Relaxed crystal structures

HfMo3O6 (P63/mcm), relaxed in r2SCAN:
{"group": "P6_3/mcm", "cell": {"a": 4.806, "c": 11.295}, "sites": [["Hf", "2b", 0, 0, 0], ["Mo", "6g", 0.3414, 0, 0.25], ["O", "12k", 0.3276, 0, 0.6211]]}

HfMo3O6 (P-1), relaxed in r2SCAN:
{"group": "P-1", "cell": {"a": 7.24, "b": 5.696, "c": 11.742, "alpha": 83.4, "beta": 99.72, "gamma": 90.07}, "sites": [["Hf", "2i", 0.5448, 0.2023, 0.2168], ["Hf", "2i", 0.9697, 0.6704, 0.3753], ["Mo", "2i", 0.1696, 0.2369, 0.0573], ["Mo", "2i", 0.1853, 0.7332, 0.0726], ["Mo", "2i", 0.8958, 0.9928, 0.1395], ["Mo", "2i", 0.8949, 0.4417, 0.1399], ["Mo", "2i", 0.6392, 0.9062, 0.4696], ["Mo", "2i", 0.6214, 0.3672, 0.4663], ["O", "2i", 0.6804, 0.2319, 0.0713], ["O", "2i", 0.7192, 0.7294, 0.0894], ["O", "2i", 0.3663, 0.9797, 0.136], ["O", "2i", 0.3666, 0.4581, 0.1375], ["O", "2i", 0.0906, 0.1989, 0.2198], ["O", "2i", 0.0682, 0.6972, 0.2203], ["O", "2i", 0.7707, 0.9338, 0.3095], ["O", "2i", 0.7684, 0.4193, 0.3032], ["O", "2i", 0.4405, 0.1453, 0.3709], ["O", "2i", 0.4773, 0.6638, 0.3811], ["O", "2i", 0.1643, 0.8711, 0.4588], ["O", "2i", 0.1642, 0.3923, 0.4772]]}

HfMo3O6 (P21/c), relaxed in r2SCAN:
{"group": "P2_1/c", "cell": {"a": 34.782, "b": 4.821, "c": 5.775, "beta": 90.64}, "sites": [["Hf", "4e", 0.0387, 0.0009, 0.8491], ["Hf", "4e", 0.116, -0.0017, 0.5467], ["Mo", "4e", 0.1921, 0.0081, 0.2464], ["Mo", "4e", 0.2549, 0.99, 0.0533], ["Mo", "4e", 0.3289, 0.0079, 0.7545], ["Mo", "4e", 0.3922, 0.99, 0.5569], ["Mo", "4e", 0.4715, 0.2601, 0.4958], ["Mo", "4e", 0.4686, 0.7575, 0.7514], ["O", "4e", 0.015, 0.3065, 0.6374], ["O", "4e", 0.0623, 0.6922, 0.0598], ["O", "4e", 0.0924, 0.3075, 0.3356], ["O", "4e", 0.1391, 0.6865, 0.7537], ["O", "4e", 0.1693, 0.2901, 0.0342], ["O", "4e", 0.2078, 0.7757, 0.974], ["O", "4e", 0.2386, 0.2216, 0.3236], ["O", "4e", 0.2765, 0.6989, 0.2583], ["O", "4e", 0.3071, 0.3011, 0.5497], ["O", "4e", 0.344, 0.7878, 0.4744], ["O", "4e", 0.3768, 0.2133, 0.8362], ["O", "4e", 0.4106, 0.703, 0.7669]]}

HfMo3O6 (C2/m), relaxed in r2SCAN:
{"group": "C2/m", "cell": {"a": 15.93, "b": 8.521, "c": 7.238, "beta": 86.7}, "sites": [["Hf", "4i", 0.1811, 0.5, 0.4465], ["Hf", "4i", 0.222, 0, 0.1762], ["Mo", "4i", 0.05, 0.5, 0.1571], ["Mo", "8j", 0.0461, 0.1683, 0.1512], ["Mo", "4i", 0.1007, 0, 0.8251], ["Mo", "8j", 0.1028, 0.3463, 0.8457], ["O", "4i", 0.0563, 0.5, 0.6634], ["O", "8j", 0.0601, 0.1714, 0.6781], ["O", "4i", 0.1048, 0, 0.3009], ["O", "8j", 0.1049, 0.3394, 0.3117], ["O", "4i", 0.1681, 0.5, 0.007], ["O", "8j", 0.1609, 0.1618, -0.0082], ["O", "4i", 0.2104, 0, 0.6741], ["O", "8j", 0.2116, 0.351, 0.6714]]}

HfMo3O6 (C2/m), relaxed in r2SCAN:
{"group": "C2/m", "cell": {"a": 15.613, "b": 8.75, "c": 7.526, "beta": 83.89}, "sites": [["Hf", "8j", 0.1647, 0.1849, 0.4486], ["Mo", "4i", 0.0496, 0.5, 0.1399], ["Mo", "8j", 0.0486, 0.1665, 0.1342], ["Mo", "4i", 0.0985, 0, 0.828], ["Mo", "8j", 0.1005, 0.3351, 0.8388], ["O", "4i", 0.0593, 0.5, 0.6817], ["O", "8j", 0.0568, 0.173, 0.6687], ["O", "4i", 0.1119, 0, 0.2981], ["O", "8j", 0.1043, 0.326, 0.286], ["O", "4i", 0.1591, 0.5, 0.9628], ["O", "8j", 0.1563, 0.1629, 0.9589], ["O", "4i", 0.1893, 0, 0.604], ["O", "8j", 0.21, 0.3178, 0.6423]]}

HfMo3O6 (C2), relaxed in r2SCAN:
{"group": "C2", "cell": {"a": 4.809, "b": 83.005, "c": 4.807, "beta": 90.07}, "sites": [["Mo", "2a", 0, 0.0087, 0], ["Mo", "2b", 0.5, 0.0089, 0.5], ["Mo", "2a", 0.5, 0.0262, 0], ["Mo", "2b", 0, 0.0263, 0.5], ["Mo", "2a", 0, 0.0418, 0], ["Mo", "2b", 0.5, 0.0618, 0.5], ["Mo", "2a", 0, 0.0791, 0], ["Mo", "2b", 0.5, 0.0925, 0.5], ["Mo", "2a", 0, 0.11, 0], ["Mo", "2b", 0.5, 0.1293, 0.5], ["Mo", "2a", 0, 0.1468, 0], ["Mo", "2b", 0.5, 0.1599, 0.5], ["Mo", "2a", 0, 0.1775, 0], ["Hf", "2b", 0.5, 0.1973, 0.5], ["Hf", "2a", 0, 0.2162, 0], ["Hf", "2b", 0.5, 0.236, 0.5], ["Hf", "2a", 0, 0.2553, 0], ["Hf", "2b", 0.5, 0.2748, 0.5], ["Hf", "2a", 0, 0.2945, 0], ["Hf", "2b", 0.5, 0.3137, 0.5], ["Mo", "2a", 0, 0.3329, 0], ["Hf", "2b", 0.5, 0.3522, 0.5], ["Mo", "2a", 0, 0.3709, 0], ["Mo", "2b", 0.5, 0.3899, 0.5], ["Mo", "2a", 0, 0.4072, 0], ["Mo", "2b", 0.5, 0.4208, 0.5], ["Mo", "2a", 0, 0.4381, 0], ["Mo", "2b", 0.5, 0.458, 0.5], ["Mo", "2a", 0.5, 0.4735, 0], ["Mo", "2b", 0, 0.4736, 0.5], ["Mo", "2a", 0, 0.4909, 0], ["Mo", "2b", 0.5, 0.4911, 0.5], ["O", "4c", 0.2926, 0.0435, 0.2949], ["O", "4c", 0.7889, 0.0616, 0.2091], ["O", "4c", 0.2787, 0.0773, 0.2809], ["O", "4c", 0.7773, 0.0947, 0.2211], ["O", "4c", 0.2951, 0.1109, 0.2959], ["O", "4c", 0.7955, 0.1285, 0.2042], ["O", "4c", 0.2787, 0.1447, 0.2787], ["O", "4c", 0.7791, 0.1623, 0.2211], ["O", "4c", 0.2935, 0.1783, 0.2933], ["O", "4c", 0.8057, 0.1968, 0.1944], ["O", "4c", 0.3056, 0.2165, 0.3055], ["O", "4c", 0.8054, 0.2358, 0.1946], ["O", "4c", 0.3053, 0.2554, 0.3052], ["O", "4c", 0.8053, 0.2748, 0.1947], ["O", "4c", 0.3055, 0.2943, 0.3055], ["O", "4c", 0.8056, 0.3138, 0.1941], ["O", "4c", 0.2998, 0.3329, 0.3001], ["O", "4c", 0.81, 0.3519, 0.189], ["O", "4c", 0.2988, 0.371, 0.2988], ["O", "4c", 0.7921, 0.3888, 0.2072], ["O", "4c", 0.277, 0.405, 0.2795], ["O", "4c", 0.7787, 0.4224, 0.2184], ["O", "4c", 0.289, 0.4383, 0.2914], ["O", "4c", 0.7923, 0.4563, 0.2052]]}

HfMo3O6 (P2/m), relaxed in r2SCAN:
{"group": "P2/m", "cell": {"a": 5.906, "b": 5.708, "c": 22.065, "beta": 97.13}, "sites": [["Hf", "1d", 0.5, 0, 0], ["Hf", "1b", 0, 0.5, 0], ["Hf", "2m", 0.1828, 0, 0.3888], ["Hf", "2n", 0.7012, 0.5, 0.3932], ["Mo", "4o", 0.7883, 0.2741, 0.1091], ["Mo", "2m", 0.0582, 0, 0.1952], ["Mo", "2n", 0.0594, 0.5, 0.1963], ["Mo", "2m", 0.5898, 0, 0.1924], ["Mo", "2n", 0.5927, 0.5, 0.2003], ["Mo", "4o", 0.8706, 0.227, 0.2821], ["Mo", "2l", 0.5, 0.2215, 0.5], ["O", "4o", 0.7525, 0.2549, 0.0147], ["O", "2m", 0.0114, 0, 0.1051], ["O", "2n", 0.0559, 0.5, 0.0981], ["O", "2m", 0.5428, 0, 0.0972], ["O", "2n", 0.5262, 0.5, 0.1082], ["O", "4o", 0.3257, 0.2501, 0.1964], ["O", "2m", 0.1511, 0, 0.293], ["O", "2n", 0.0972, 0.5, 0.2873], ["O", "2m", 0.6107, 0, 0.2851], ["O", "2n", 0.6371, 0.5, 0.2959], ["O", "4o", 0.9306, 0.2447, 0.3798], ["O", "4o", 0.4529, 0.2442, 0.4103], ["O", "2m", 0.2349, 0, 0.4869], ["O", "2n", 0.7156, 0.5, 0.4873]]}

HfMo3O6 (R-3), relaxed in r2SCAN:
{"group": "R-3", "cell": {"a": 8, "c": 14.362}, "sites": [["Hf", "6c", 0, 0, 0.279], ["Mo", "18f", 0.2064, 0.0209, 0.0786], ["O", "18f", 0.1886, 0.21, 0.1756], ["O", "18f", 0.2415, 0.8305, 0.0046]]}

HfMo3O6 (P-1), no spin, relaxed in r2SCAN:
{"group": "P-1", "cell": {"a": 6.797, "b": 6.669, "c": 6.68, "alpha": 71.66, "beta": 72.08, "gamma": 71.13}, "sites": [["Hf", "2i", 0.2797, 0.2843, 0.2789], ["Mo", "2i", 0.2823, 0.9095, 0.0485], ["Mo", "2i", 0.0702, 0.2758, 0.9001], ["Mo", "2i", 0.8986, 0.0652, 0.2775], ["O", "2i", 0.3698, 0.2051, 0.9721], ["O", "2i", 0.9688, 0.3668, 0.199], ["O", "2i", 0.1984, 0.967, 0.36], ["O", "2i", 0.2341, 0.6026, 0.1688], ["O", "2i", 0.1672, 0.2365, 0.5998], ["O", "2i", 0.5979, 0.1761, 0.2456]]}

HfMo3O6 (P-1), relaxed in r2SCAN:
{"group": "P-1", "cell": {"a": 5.591, "b": 8.281, "c": 10.685, "alpha": 94.44, "beta": 104.31, "gamma": 100.11}, "sites": [["Hf", "2i", 0.2138, 0.0119, 0.4133], ["Hf", "2i", 0.2705, 0.4741, 0.7968], ["Mo", "2i", 0.0591, 0.3689, 0.4745], ["Mo", "2i", 0.0923, 0.1539, 0.1568], ["Mo", "2i", 0.2507, 0.8465, 0.0712], ["Mo", "2i", 0.2583, 0.1476, 0.9412], ["Mo", "2i", 0.3679, 0.8656, 0.8379], ["Mo", "2i", 0.4047, 0.6267, 0.5164], ["O", "2i", 0.0306, 0.3057, 0.8652], ["O", "2i", 0.0402, 0.146, 0.5276], ["O", "2i", 0.0688, 0.5684, 0.3667], ["O", "2i", 0.1194, 0.0092, 0.7568], ["O", "2i", 0.1392, 0.676, 0.8945], ["O", "2i", 0.243, 0.2666, 0.3524], ["O", "2i", 0.2644, 0.7014, 0.6695], ["O", "2i", 0.3529, 0.0058, 0.2391], ["O", "2i", 0.3976, 0.307, 0.1153], ["O", "2i", 0.3973, 0.4249, 0.6231], ["O", "2i", 0.4494, 0.8522, 0.4652], ["O", "2i", 0.5026, 0.6849, 0.1278]]}
